Relaxed structures from a DFT study of an adlayer of N(CH3)2 on Co/Si-terminated CoSi(100)

They can include metastable forms and reference structures, such as a clean host or a free molecule. Learned potentials proposed many of the starting structures, and made any amorphous part.

A slab (C10Co48H30N5Si48), relaxed in rev-vdW-DF2 with the first 48 atoms held:
141
Lattice="12.4992 0 0 -3.1248 9.3744 0 0 0 25" pbc="T T F"
Co 0 2.219 6
Co 6.25 2.219 6
Co 3.125 5.344 6
Co 9.374 5.344 6
Co 0 8.469 6
Co 6.25 8.469 6
Si 0.983 0 6.055
Si 7.232 0 6.055
Si 4.107 3.125 6.055
Si 10.357 3.125 6.055
Si 0.983 6.25 6.055
Si 7.232 6.25 6.055
Si 4.687 0.58 6.874
Si 10.937 0.58 6.874
Co 2.468 1.562 6.929
Co 8.718 1.562 6.929
Si 1.562 3.704 6.874
Si 7.812 3.704 6.874
Co -0.657 4.687 6.929
Co 5.593 4.687 6.929
Si -1.562 6.829 6.874
Si 4.687 6.829 6.874
Co 2.468 7.812 6.929
Co 8.718 7.812 6.929
Co 4.687 2.468 8.21
Co 10.937 2.468 8.21
Co 1.562 5.593 8.21
Co 7.812 5.593 8.21
Co -1.562 8.718 8.21
Co 4.687 8.718 8.21
Si 0.58 1.562 8.264
Si 6.829 1.562 8.264
Si 3.704 4.687 8.264
Si 9.954 4.687 8.264
Si 0.58 7.812 8.264
Si 6.829 7.812 8.264
Co 5.344 0 9.139
Co 11.594 0 9.139
Si 3.125 0.983 9.084
Si 9.374 0.983 9.084
Co 2.219 3.125 9.139
Co 8.469 3.125 9.139
Si 0 4.107 9.084
Si 6.25 4.107 9.084
Co -0.906 6.25 9.139
Co 5.344 6.25 9.139
Si 3.125 7.232 9.084
Si 9.374 7.232 9.084
Co 0.018 2.224 10.415
Co 6.269 2.219 10.425
Co 3.13 5.348 10.432
Co 9.394 5.347 10.41
Co 0.006 8.47 10.422
Co 6.262 8.459 10.412
Si 4.114 3.126 10.479
Si 10.367 3.111 10.488
Si 0.984 6.25 10.489
Si 7.235 6.239 10.492
Si -2.143 9.367 10.476
Si 4.104 9.36 10.498
Si 4.692 0.573 11.307
Si 10.94 0.553 11.332
Co 8.737 1.516 11.3
Co 2.472 1.555 11.31
Si 1.552 3.694 11.34
Si 7.835 3.685 11.284
Co -0.645 4.672 11.314
Si -1.569 6.799 11.341
Si 4.698 6.803 11.321
Co 8.717 7.793 11.319
Co 5.626 4.654 11.35
Co 2.482 7.793 11.356
Co 4.716 2.493 12.589
Co 10.998 2.476 12.602
Co 1.571 5.624 12.615
Co 7.883 5.598 12.607
Co -1.569 8.713 12.59
Co 4.724 8.714 12.605
Si 3.682 4.681 12.741
Si 0.595 1.51 12.773
Si 6.841 1.541 12.843
Si 9.997 4.656 12.773
Si 0.551 7.79 12.75
Si 6.837 7.757 12.772
Co 8.49 3.053 13.365
Si 3.181 0.941 13.473
Si 9.432 0.902 13.534
Co 2.232 3.032 13.492
Si 6.392 4.008 13.524
Co -0.902 6.149 13.519
Co 5.298 6.178 13.497
Co 8.448 9.291 13.511
Co 2.148 9.361 13.487
Si 0.068 4.035 13.636
Si 3.214 7.183 13.618
Si 9.428 7.172 13.619
N 10.258 0.417 15.14
N 1.126 3.456 15.124
N 5.768 4.777 15.075
N 2.577 8.169 15.091
H 3.962 3.683 15.247
N -2.103 6.609 15.151
H 6.377 7.82 15.329
H 4.447 9.103 15.335
H 0.404 1.473 15.406
H 9.593 4.655 15.386
H 1.957 5.374 15.414
H 7.574 5.799 15.421
H 0.705 7.238 15.355
H 10.741 2.448 15.517
H -1.396 8.584 15.472
C 4.757 4.098 15.884
C 1.444 7.806 15.937
C 3.585 8.812 15.942
C 0.89 2.281 15.973
C 1.534 4.557 16.007
C 6.806 5.266 15.989
C 10.057 5.45 15.988
C 6.825 8.609 15.951
C 10.383 1.563 16.058
C -1.749 7.721 16.051
H 1.859 1.905 16.349
H 0.969 8.723 16.326
H 6.281 0.346 16.404
H 5.212 3.259 16.449
H 7.751 8.218 16.406
H 9.392 1.792 16.498
H 7.275 4.421 16.533
H -1.525 5.045 16.451
H 4.325 4.813 16.604
H 0.665 4.933 16.578
H -2.633 8.026 16.643
H 2.285 4.204 16.729
H 6.358 5.948 16.732
H 3.908 8.123 16.748
H 0.265 2.554 16.841
H 9.365 5.741 16.8
H 1.776 7.192 16.797
H -0.967 7.403 16.759
H 6.123 8.859 16.767
H 11.072 1.32 16.88

A slab (C10Co48H30N5Si48), relaxed in rev-vdW-DF2 with the first 48 atoms held:
141
Lattice="12.4992 0 0 -3.1248 9.3744 0 0 0 25" pbc="T T F"
Co 0 2.219 6
Co 6.25 2.219 6
Co 3.125 5.344 6
Co 9.374 5.344 6
Co 0 8.469 6
Co 6.25 8.469 6
Si 0.983 0 6.055
Si 7.232 0 6.055
Si 4.107 3.125 6.055
Si 10.357 3.125 6.055
Si 0.983 6.25 6.055
Si 7.232 6.25 6.055
Si 4.687 0.58 6.874
Si 10.937 0.58 6.874
Co 2.468 1.562 6.929
Co 8.718 1.562 6.929
Si 1.562 3.704 6.874
Si 7.812 3.704 6.874
Co -0.657 4.687 6.929
Co 5.593 4.687 6.929
Si -1.562 6.829 6.874
Si 4.687 6.829 6.874
Co 2.468 7.812 6.929
Co 8.718 7.812 6.929
Co 4.687 2.468 8.21
Co 10.937 2.468 8.21
Co 1.562 5.593 8.21
Co 7.812 5.593 8.21
Co -1.562 8.718 8.21
Co 4.687 8.718 8.21
Si 0.58 1.562 8.264
Si 6.829 1.562 8.264
Si 3.704 4.687 8.264
Si 9.954 4.687 8.264
Si 0.58 7.812 8.264
Si 6.829 7.812 8.264
Co 5.344 0 9.139
Co 11.594 0 9.139
Si 3.125 0.983 9.084
Si 9.374 0.983 9.084
Co 2.219 3.125 9.139
Co 8.469 3.125 9.139
Si 0 4.107 9.084
Si 6.25 4.107 9.084
Co -0.906 6.25 9.139
Co 5.344 6.25 9.139
Si 3.125 7.232 9.084
Si 9.374 7.232 9.084
Co 0.019 2.216 10.43
Co 6.269 2.228 10.407
Co 3.14 5.337 10.409
Co 9.38 5.343 10.433
Co 0.004 8.467 10.423
Co 6.269 8.477 10.414
Si 4.111 3.111 10.497
Si 10.368 3.123 10.483
Si 0.975 6.241 10.496
Si 7.236 6.247 10.485
Si -2.145 9.367 10.51
Si 4.11 9.37 10.466
Si 4.682 0.557 11.292
Si 10.951 0.574 11.325
Co 8.737 1.56 11.305
Si 1.58 3.69 11.287
Si 7.805 3.691 11.345
Co -0.633 4.657 11.35
Co 5.605 4.675 11.312
Si -1.555 6.807 11.318
Si 4.686 6.801 11.316
Co 2.47 7.766 11.291
Co 2.497 1.511 11.357
Co 8.719 7.789 11.352
Co 4.715 8.717 12.547
Co 4.766 2.477 12.603
Co 10.966 2.501 12.608
Co 1.626 5.621 12.601
Co 7.813 5.61 12.617
Co -1.55 8.691 12.604
Si 6.876 1.527 12.737
Si 6.817 7.803 12.748
Si 0.595 1.527 12.83
Si 3.745 4.663 12.777
Si 9.916 4.661 12.75
Si 0.569 7.818 12.861
Co 2.272 9.297 13.339
Co 2.226 3.085 13.359
Si 9.438 0.943 13.495
Co 8.441 3.009 13.539
Si 0.13 4.04 13.528
Co -0.963 6.189 13.485
Co 5.344 6.186 13.498
Si 3.199 7.17 13.539
Co 8.412 9.358 13.522
Si 6.278 4.077 13.614
Si 9.44 7.148 13.603
Si 3.331 0.958 13.674
N 7.181 3.398 15.12
N -0.501 4.854 15.066
N 4.124 6.706 15.115
N 8.82 8.08 15.098
H 6.132 1.553 15.241
H 10.229 3.709 15.271
H 6.909 7.205 15.329
N 3.151 0.944 15.437
H 2.021 2.73 15.38
H 3.344 4.753 15.387
H 1.279 5.938 15.357
H 4.795 8.701 15.394
H -1.74 8.871 15.409
H 8.176 5.212 15.513
H 1.1 8.55 15.747
C 6.619 2.287 15.901
C 10.976 4.219 15.897
C 7.667 7.732 15.926
C 0.475 5.495 15.955
C 3.784 5.567 15.977
C 4.433 7.852 15.99
C -2.631 8.602 15.985
C 2.559 2.074 16.112
C 7.686 4.402 16.063
C 3.791 0.005 16.329
H 7.226 8.654 16.341
H 0.12 0.129 16.505
H 7.422 1.784 16.467
H 10.478 4.981 16.52
H 4.698 5.188 16.468
H -0.022 6.292 16.536
H 3.524 8.16 16.54
H 3.314 2.699 16.631
H 5.861 2.666 16.614
H -1.063 3.462 16.564
H 0.901 4.76 16.666
H 6.858 4.821 16.667
H 5.197 7.57 16.732
H 8.409 3.937 16.753
H 3.072 5.87 16.767
H 7.973 7.084 16.77
H -2.367 7.846 16.752
H 4.608 0.476 16.914
H 1.803 1.759 16.862
H -0.055 8.954 17.058

A slab (C10Co48H30N5Si48), relaxed in rev-vdW-DF2 with the first 48 atoms held:
141
Lattice="12.4992 0 0 -3.1248 9.3744 0 0 0 25" pbc="T T F"
Co 0 2.219 6
Co 6.25 2.219 6
Co 3.125 5.344 6
Co 9.374 5.344 6
Co 0 8.469 6
Co 6.25 8.469 6
Si 0.983 0 6.055
Si 7.232 0 6.055
Si 4.107 3.125 6.055
Si 10.357 3.125 6.055
Si 0.983 6.25 6.055
Si 7.232 6.25 6.055
Si 4.687 0.58 6.874
Si 10.937 0.58 6.874
Co 2.468 1.562 6.929
Co 8.718 1.562 6.929
Si 1.562 3.704 6.874
Si 7.812 3.704 6.874
Co -0.657 4.687 6.929
Co 5.593 4.687 6.929
Si -1.562 6.829 6.874
Si 4.687 6.829 6.874
Co 2.468 7.812 6.929
Co 8.718 7.812 6.929
Co 4.687 2.468 8.21
Co 10.937 2.468 8.21
Co 1.562 5.593 8.21
Co 7.812 5.593 8.21
Co -1.562 8.718 8.21
Co 4.687 8.718 8.21
Si 0.58 1.562 8.264
Si 6.829 1.562 8.264
Si 3.704 4.687 8.264
Si 9.954 4.687 8.264
Si 0.58 7.812 8.264
Si 6.829 7.812 8.264
Co 5.344 0 9.139
Co 11.594 0 9.139
Si 3.125 0.983 9.084
Si 9.374 0.983 9.084
Co 2.219 3.125 9.139
Co 8.469 3.125 9.139
Si 0 4.107 9.084
Si 6.25 4.107 9.084
Co -0.906 6.25 9.139
Co 5.344 6.25 9.139
Si 3.125 7.232 9.084
Si 9.374 7.232 9.084
Co 0.019 2.217 10.405
Co 6.269 2.213 10.424
Co 9.38 5.348 10.421
Co 3.139 5.351 10.427
Co 0.021 8.473 10.411
Co 6.256 8.464 10.431
Si 4.119 3.124 10.472
Si 10.354 3.112 10.494
Si 0.986 6.248 10.476
Si 7.228 6.241 10.503
Si -2.144 9.367 10.475
Si 4.114 9.358 10.505
Si 4.704 0.562 11.326
Si 10.949 0.554 11.313
Co 2.487 1.55 11.308
Co 8.754 1.521 11.349
Si 1.558 3.681 11.323
Si 7.835 3.695 11.301
Co -0.652 4.648 11.294
Co 5.613 4.656 11.347
Si -1.565 6.796 11.29
Si 4.705 6.81 11.341
Co 2.491 7.79 11.349
Co 8.729 7.774 11.348
Co 4.709 2.496 12.585
Co 11.005 2.489 12.593
Co 1.571 5.598 12.571
Co 7.835 5.615 12.62
Co -1.529 8.705 12.557
Co 4.709 8.732 12.638
Si 0.611 1.522 12.741
Si 6.819 1.53 12.743
Si 3.679 4.671 12.74
Si 0.581 7.81 12.736
Si 6.812 7.781 12.801
Si 9.96 4.676 12.854
Co 8.457 3.068 13.42
Co -0.91 6.194 13.382
Co 8.492 9.339 13.445
Si 3.214 0.938 13.48
Co 2.215 3.023 13.505
Si 6.365 4.003 13.55
Co 5.293 6.162 13.506
Co 2.202 9.324 13.526
Si 9.513 0.948 13.612
Si 0.048 4.061 13.551
Si 3.164 7.125 13.593
Si 9.456 7.163 13.58
N 8.877 1.935 15.088
N 1.009 3.49 15.078
N 5.721 4.698 15.12
N 9.008 8.15 15.117
H 3.838 3.728 15.216
N 2.533 7.933 15.164
H 0.138 1.571 15.327
H 10.743 2.875 15.328
H 0.48 7.355 15.251
H 6.989 1.02 15.354
H 1.853 5.394 15.393
H -1.463 8.738 15.356
H 7.637 5.476 15.549
H 6.971 7.671 15.46
H 4.57 8.215 15.693
C 7.763 1.534 15.941
C 0.65 2.343 15.921
C 9.878 2.593 15.935
C 4.64 4.077 15.883
C 1.272 7.761 15.901
C 1.4 4.585 15.974
C 7.855 8.017 16.011
C -2.315 8.418 15.967
C 6.741 5.132 16.08
C 3.604 8.014 16.172
H 0.939 8.739 16.29
H 1.569 1.913 16.352
H 7.308 2.422 16.409
H 5.011 3.2 16.45
H 9.449 3.509 16.379
H 0.51 4.967 16.51
H -2.036 7.504 16.527
H 7.626 9.003 16.455
H 4.232 4.808 16.601
H 8.121 0.871 16.749
H -0.011 2.659 16.749
H 2.121 4.222 16.723
H 6.336 5.942 16.708
H 3.672 7.05 16.715
H -2.55 9.206 16.7
H 10.2 1.922 16.757
H 7.023 4.302 16.755
H 1.406 7.079 16.759
H 8.073 7.315 16.837
H 3.38 8.8 16.911

A slab (C12Co48H36N6Si48), relaxed in rev-vdW-DF2 with the first 48 atoms held:
150
Lattice="12.4992 0 0 -3.1248 9.3744 0 0 0 25" pbc="T T F"
Co 0 2.219 6
Co 6.25 2.219 6
Co 3.125 5.344 6
Co 9.374 5.344 6
Co 0 8.469 6
Co 6.25 8.469 6
Si 0.983 0 6.055
Si 7.232 0 6.055
Si 4.107 3.125 6.055
Si 10.357 3.125 6.055
Si 0.983 6.25 6.055
Si 7.232 6.25 6.055
Si 4.687 0.58 6.874
Si 10.937 0.58 6.874
Co 2.468 1.562 6.929
Co 8.718 1.562 6.929
Si 1.562 3.704 6.874
Si 7.812 3.704 6.874
Co -0.657 4.687 6.929
Co 5.593 4.687 6.929
Si -1.562 6.829 6.874
Si 4.687 6.829 6.874
Co 2.468 7.812 6.929
Co 8.718 7.812 6.929
Co 4.687 2.468 8.21
Co 10.937 2.468 8.21
Co 1.562 5.593 8.21
Co 7.812 5.593 8.21
Co -1.562 8.718 8.21
Co 4.687 8.718 8.21
Si 0.58 1.562 8.264
Si 6.829 1.562 8.264
Si 3.704 4.687 8.264
Si 9.954 4.687 8.264
Si 0.58 7.812 8.264
Si 6.829 7.812 8.264
Co 5.344 0 9.139
Co 11.594 0 9.139
Si 3.125 0.983 9.084
Si 9.374 0.983 9.084
Co 2.219 3.125 9.139
Co 8.469 3.125 9.139
Si 0 4.107 9.084
Si 6.25 4.107 9.084
Co -0.906 6.25 9.139
Co 5.344 6.25 9.139
Si 3.125 7.232 9.084
Si 9.374 7.232 9.084
Co 0.018 2.222 10.417
Co 6.268 2.222 10.417
Co 3.137 5.344 10.419
Co 9.386 5.344 10.419
Co 0.013 8.47 10.421
Co 6.263 8.47 10.421
Si 4.109 3.111 10.478
Si 10.358 3.111 10.478
Si 0.984 6.235 10.488
Si 7.233 6.235 10.488
Si -2.142 9.37 10.491
Si 4.108 9.37 10.491
Si 4.705 0.55 11.314
Si 10.954 0.55 11.314
Co 2.484 1.528 11.343
Co 8.733 1.528 11.343
Si 1.57 3.673 11.331
Si 7.82 3.672 11.331
Co -0.631 4.644 11.336
Co 5.618 4.644 11.336
Si -1.54 6.81 11.31
Si 4.71 6.81 11.31
Co 2.491 7.772 11.338
Co 8.741 7.772 11.338
Co 4.713 2.469 12.567
Co 10.963 2.469 12.566
Co 1.575 5.605 12.597
Co 7.825 5.605 12.596
Co -1.541 8.744 12.595
Co 4.709 8.744 12.595
Si 3.688 4.67 12.703
Si 9.938 4.67 12.703
Si 0.56 7.798 12.74
Si 6.809 7.798 12.74
Si 0.576 1.55 12.798
Si 6.826 1.55 12.798
Co -0.9 6.176 13.436
Co 5.35 6.176 13.436
Co 2.228 3.072 13.468
Co 8.478 3.072 13.468
Si 3.225 7.137 13.538
Si 9.474 7.137 13.538
Co 2.214 9.308 13.458
Co 8.464 9.308 13.458
Si 3.213 0.901 13.577
Si 9.463 0.901 13.577
Si 0.048 4.028 13.602
Si 6.298 4.028 13.602
N 2.612 7.981 15.079
N 8.861 7.981 15.079
N 2.874 1.767 15.181
N 9.125 1.767 15.182
H 3.51 4.222 15.158
H 9.76 4.22 15.157
N -0.678 4.814 15.162
N 5.572 4.815 15.162
H 0.693 7.101 15.236
H 6.942 7.101 15.236
H 4.943 2.235 15.418
H 11.194 2.236 15.417
H -1.678 8.647 15.488
H 4.571 8.649 15.487
H 0.814 1.516 15.589
H 7.065 1.519 15.591
C 4.235 4.773 15.779
C 10.484 4.772 15.779
H 1.308 4.911 15.895
H 7.559 4.911 15.894
H 3.851 5.792 15.916
H 10.099 5.79 15.915
C 1.458 7.571 15.87
C 7.708 7.572 15.87
C 4.104 1.836 15.999
C 10.355 1.836 15.999
C -2.583 8.346 16.028
C 3.666 8.348 16.027
C 1.755 1.707 16.117
C 8.007 1.708 16.118
C 0.278 4.87 16.272
C 6.529 4.869 16.272
H 4.377 0.834 16.365
H 10.63 0.833 16.363
H 0.999 8.438 16.376
H 7.248 8.438 16.376
H 1.682 2.671 16.643
H 7.936 2.671 16.645
H 1.782 6.869 16.655
H 8.031 6.87 16.655
H -2.339 7.493 16.692
H 3.911 7.496 16.692
H -2.938 9.161 16.673
H 3.311 9.163 16.672
H 4.284 4.302 16.773
H 10.532 4.302 16.773
H 1.919 0.93 16.886
H 8.171 0.929 16.887
H 3.929 2.462 16.884
H 10.181 2.461 16.884
H 0.16 3.966 16.897
H 6.411 3.965 16.896
H 0.079 5.738 16.921
H 6.33 5.737 16.921

A slab (C12Co48H36N6Si48), relaxed in rev-vdW-DF2 with the first 48 atoms held:
150
Lattice="12.4992 0 0 -3.1248 9.3744 0 0 0 25" pbc="T T F"
Co 0 2.219 6
Co 6.25 2.219 6
Co 3.125 5.344 6
Co 9.374 5.344 6
Co 0 8.469 6
Co 6.25 8.469 6
Si 0.983 0 6.055
Si 7.232 0 6.055
Si 4.107 3.125 6.055
Si 10.357 3.125 6.055
Si 0.983 6.25 6.055
Si 7.232 6.25 6.055
Si 4.687 0.58 6.874
Si 10.937 0.58 6.874
Co 2.468 1.562 6.929
Co 8.718 1.562 6.929
Si 1.562 3.704 6.874
Si 7.812 3.704 6.874
Co -0.657 4.687 6.929
Co 5.593 4.687 6.929
Si -1.562 6.829 6.874
Si 4.687 6.829 6.874
Co 2.468 7.812 6.929
Co 8.718 7.812 6.929
Co 4.687 2.468 8.21
Co 10.937 2.468 8.21
Co 1.562 5.593 8.21
Co 7.812 5.593 8.21
Co -1.562 8.718 8.21
Co 4.687 8.718 8.21
Si 0.58 1.562 8.264
Si 6.829 1.562 8.264
Si 3.704 4.687 8.264
Si 9.954 4.687 8.264
Si 0.58 7.812 8.264
Si 6.829 7.812 8.264
Co 5.344 0 9.139
Co 11.594 0 9.139
Si 3.125 0.983 9.084
Si 9.374 0.983 9.084
Co 2.219 3.125 9.139
Co 8.469 3.125 9.139
Si 0 4.107 9.084
Si 6.25 4.107 9.084
Co -0.906 6.25 9.139
Co 5.344 6.25 9.139
Si 3.125 7.232 9.084
Si 9.374 7.232 9.084
Co 0.002 2.201 10.432
Co 6.266 2.213 10.409
Co 3.14 5.357 10.418
Co 9.391 5.357 10.424
Co 0.003 8.469 10.426
Co 6.273 8.475 10.417
Si 4.102 3.124 10.492
Si 10.363 3.111 10.479
Si 0.982 6.253 10.494
Si 7.238 6.256 10.493
Si -2.143 9.369 10.498
Si 4.109 9.358 10.49
Si 4.684 0.566 11.288
Co 2.489 1.535 11.337
Co 8.736 1.548 11.302
Si 1.567 3.688 11.286
Si 7.809 3.693 11.311
Co -0.646 4.638 11.328
Co 5.603 4.653 11.292
Si -1.538 6.824 11.315
Si 4.689 6.811 11.302
Si 10.937 0.546 11.352
Co 2.493 7.772 11.353
Co 8.721 7.817 11.382
Co 10.949 2.435 12.618
Co 4.743 2.499 12.588
Co 1.59 5.583 12.564
Co 7.851 5.604 12.594
Co 4.759 8.73 12.598
Co -1.572 8.766 12.625
Si 6.851 1.528 12.748
Si 9.953 4.645 12.745
Si 0.547 1.513 12.772
Si 0.581 7.788 12.816
Si 6.878 7.793 12.812
Si 3.703 4.726 12.851
Co 2.193 3.102 13.409
Co -0.881 6.159 13.409
Co 5.39 6.18 13.364
Co 2.182 9.354 13.364
Co 8.446 3.055 13.464
Si 6.309 4.043 13.535
Si 3.199 0.975 13.571
Si 9.366 0.986 13.552
Si 0.098 4.024 13.565
Si 9.515 7.068 13.565
Si 3.311 7.238 13.692
Co 8.416 9.221 13.836
N 2.597 1.976 15.075
N 7.218 3.436 15.086
N -0.475 4.915 15.099
N 9.99 0.405 15.178
N 9.279 7.859 15.226
H 4.493 2.841 15.301
H 10.132 4.019 15.316
H 8.112 5.288 15.346
H 5.723 7.989 15.347
H -1.216 8.602 15.274
H 0.667 1.169 15.385
H 6.331 1.528 15.356
H 1.479 5.651 15.386
H 1.832 8.92 15.409
H 11.141 2.111 15.515
N 3.109 7.239 15.46
H 4.397 5.617 15.766
H 7.411 7.084 15.837
H 8.041 0.058 15.938
C 1.427 1.755 15.919
C 6.799 2.33 15.944
C 3.633 2.57 15.92
C 10.891 4.527 15.926
C -1.951 8.13 15.933
C 5.889 8.927 15.891
C 7.658 4.513 15.964
C 0.591 5.401 15.975
C 10.544 1.402 16.093
C 2.368 8.271 16.144
H 0.984 2.724 16.2
H -1.524 7.188 16.308
C 8.354 7.421 16.267
H 3.246 3.484 16.402
H 10.434 5.412 16.395
C 3.804 6.342 16.353
H 7.678 1.928 16.471
H 6.803 4.937 16.528
H 0.256 6.304 16.512
H 9.745 1.951 16.623
H 3.944 1.861 16.714
H 6.089 2.682 16.714
H -1.285 3.856 16.745
H 8.395 4.139 16.695
H 0.848 4.643 16.741
H 1.595 7.857 16.824
H -2.153 8.768 16.804
H 3.023 8.925 16.755
H 11.186 0.919 16.851
H 1.712 1.232 16.85
H 8.799 6.602 16.859
H 6.221 8.718 16.917
H 3.103 5.773 17
H 4.498 6.884 17.027
H 8.171 8.248 16.97

A slab (C12Co48H36N6Si48), relaxed in rev-vdW-DF2 with the first 48 atoms held:
150
Lattice="12.4992 0 0 -3.1248 9.3744 0 0 0 25" pbc="T T F"
Co 0 2.219 6
Co 6.25 2.219 6
Co 3.125 5.344 6
Co 9.374 5.344 6
Co 0 8.469 6
Co 6.25 8.469 6
Si 0.983 0 6.055
Si 7.232 0 6.055
Si 4.107 3.125 6.055
Si 10.357 3.125 6.055
Si 0.983 6.25 6.055
Si 7.232 6.25 6.055
Si 4.687 0.58 6.874
Si 10.937 0.58 6.874
Co 2.468 1.562 6.929
Co 8.718 1.562 6.929
Si 1.562 3.704 6.874
Si 7.812 3.704 6.874
Co -0.657 4.687 6.929
Co 5.593 4.687 6.929
Si -1.562 6.829 6.874
Si 4.687 6.829 6.874
Co 2.468 7.812 6.929
Co 8.718 7.812 6.929
Co 4.687 2.468 8.21
Co 10.937 2.468 8.21
Co 1.562 5.593 8.21
Co 7.812 5.593 8.21
Co -1.562 8.718 8.21
Co 4.687 8.718 8.21
Si 0.58 1.562 8.264
Si 6.829 1.562 8.264
Si 3.704 4.687 8.264
Si 9.954 4.687 8.264
Si 0.58 7.812 8.264
Si 6.829 7.812 8.264
Co 5.344 0 9.139
Co 11.594 0 9.139
Si 3.125 0.983 9.084
Si 9.374 0.983 9.084
Co 2.219 3.125 9.139
Co 8.469 3.125 9.139
Si 0 4.107 9.084
Si 6.25 4.107 9.084
Co -0.906 6.25 9.139
Co 5.344 6.25 9.139
Si 3.125 7.232 9.084
Si 9.374 7.232 9.084
Co 0.012 2.219 10.419
Co 6.262 2.219 10.419
Co 3.138 5.346 10.421
Co 9.387 5.346 10.421
Co 0.018 8.472 10.417
Co 6.268 8.472 10.417
Si 4.109 3.111 10.488
Si 10.358 3.111 10.488
Si 0.983 6.246 10.492
Si 7.233 6.246 10.491
Si -2.141 9.361 10.479
Si 4.109 9.361 10.479
Si 4.695 0.548 11.331
Si 10.945 0.548 11.331
Co 2.493 1.519 11.336
Co 8.743 1.519 11.336
Si 1.585 3.686 11.311
Si 7.835 3.686 11.31
Co -0.633 4.647 11.338
Co 5.616 4.647 11.338
Si -1.545 6.801 11.314
Si 4.705 6.801 11.315
Co 2.484 7.778 11.344
Co 8.733 7.778 11.343
Co 4.701 2.481 12.596
Co 10.95 2.48 12.596
Co 1.584 5.62 12.597
Co 7.833 5.62 12.597
Co -1.536 8.719 12.567
Co 4.713 8.719 12.567
Si 0.564 1.546 12.705
Si 6.813 1.546 12.704
Si 3.684 4.674 12.74
Si 9.934 4.674 12.739
Si 0.576 7.801 12.799
Si 6.826 7.801 12.799
Co 2.226 3.052 13.436
Co 8.476 3.052 13.436
Si 0.1 4.012 13.539
Si 6.349 4.012 13.539
Co -0.911 6.183 13.457
Co 5.339 6.183 13.457
Co 2.229 9.322 13.469
Co 8.478 9.322 13.469
Si 3.174 0.904 13.602
Si 9.424 0.904 13.602
Si 3.214 7.152 13.578
Si 9.464 7.152 13.577
N -0.519 4.856 15.079
N 5.732 4.855 15.079
H 0.388 1.106 15.163
H 6.638 1.104 15.161
N 2.452 1.691 15.164
N 8.702 1.69 15.164
H 3.812 3.974 15.232
H 10.061 3.974 15.229
N 2.876 8.018 15.182
N 9.126 8.018 15.182
H -1.306 8.496 15.417
H 4.943 8.494 15.417
H 1.44 5.517 15.496
H 7.691 5.518 15.494
H 0.817 7.762 15.591
H 7.067 7.762 15.591
C 1.116 1.653 15.783
C 7.365 1.652 15.782
H 4.441 1.784 15.893
H 10.69 1.784 15.894
H 0.736 2.672 15.924
H 6.984 2.671 15.923
C 4.575 4.449 15.867
C 10.821 4.45 15.865
C 0.53 5.221 16.032
C 6.783 5.221 16.031
C -2.143 8.091 15.998
C 4.107 8.09 15.998
C 1.759 7.951 16.119
C 8.009 7.952 16.119
C 3.411 1.741 16.272
C 9.66 1.741 16.273
H 4.113 5.318 16.365
H 10.358 5.32 16.361
H -1.863 7.089 16.359
H 4.385 7.088 16.36
H 1.684 8.913 16.65
H 7.934 8.914 16.65
H 4.896 3.751 16.657
H 11.141 3.754 16.657
H 0.768 4.372 16.702
H 7.022 4.371 16.7
H 0.175 6.041 16.671
H 6.428 6.04 16.671
H 1.164 1.179 16.776
H 7.413 1.179 16.776
H 3.294 0.834 16.893
H 9.542 0.834 16.894
H 3.214 2.605 16.925
H 9.461 2.606 16.925
H 1.925 7.17 16.884
H 8.175 7.171 16.884
H -2.32 8.713 16.885
H 3.93 8.712 16.885
